Relaxed crystal structures

Li5Ca3Ag2 (P4/mbm), relaxed in r2SCAN:
{"group": "P4/mbm", "cell": {"a": 10.603, "c": 4.429}, "sites": [["Li", "2c", 0, 0.5, 0.5], ["Li", "8j", 0.0712, 0.2319, 0.5], ["Ca", "2a", 0, 0, 0], ["Ca", "4g", 0.1758, 0.6758, 0], ["Ag", "4g", 0.3855, 0.8855, 0]]}

Li5Ba3Ag2 (P4/mbm), relaxed in r2SCAN:
{"group": "P4/mbm", "cell": {"a": 11.721, "c": 4.576}, "sites": [["Li", "2c", 0, 0.5, 0.5], ["Li", "8j", 0.0687, 0.2556, 0.5], ["Ba", "2a", 0, 0, 0], ["Ba", "4g", 0.1824, 0.6824, 0], ["Ag", "4g", 0.3978, 0.8978, 0]]}

Li5Ba3Cd2 (P4/mbm), relaxed in r2SCAN:
{"group": "P4/mbm", "cell": {"a": 11.892, "c": 4.744}, "sites": [["Li", "2c", 0, 0.5, 0.5], ["Li", "8j", 0.069, 0.2507, 0.5], ["Ba", "2a", 0, 0, 0], ["Ba", "4g", 0.1816, 0.6816, 0], ["Cd", "4g", 0.3938, 0.8938, 0]]}

Li5Sr3Ag2 (P4/mbm), relaxed in r2SCAN:
{"group": "P4/mbm", "cell": {"a": 11.264, "c": 4.484}, "sites": [["Li", "2c", 0, 0.5, 0.5], ["Li", "8j", 0.0712, 0.2449, 0.5], ["Sr", "2a", 0, 0, 0], ["Sr", "4g", 0.1782, 0.6782, 0], ["Ag", "4g", 0.3905, 0.8905, 0]]}

Li5Ca3Zn2 (P4/mbm), relaxed in r2SCAN:
{"group": "P4/mbm", "cell": {"a": 10.481, "c": 4.464}, "sites": [["Li", "2c", 0, 0.5, 0.5], ["Li", "8j", 0.0707, 0.2324, 0.5], ["Ca", "2a", 0, 0, 0], ["Ca", "4g", 0.1766, 0.6766, 0], ["Zn", "4g", 0.3866, 0.8866, 0]]}

Li5Ba3Cu2 (P4/mbm), relaxed in r2SCAN:
{"group": "P4/mbm", "cell": {"a": 11.502, "c": 4.506}, "sites": [["Li", "2c", 0, 0.5, 0.5], ["Li", "8j", 0.0646, 0.2629, 0.5], ["Ba", "2a", 0, 0, 0], ["Ba", "4g", 0.1852, 0.6852, 0], ["Cu", "4g", 0.4199, 0.9199, 0]]}
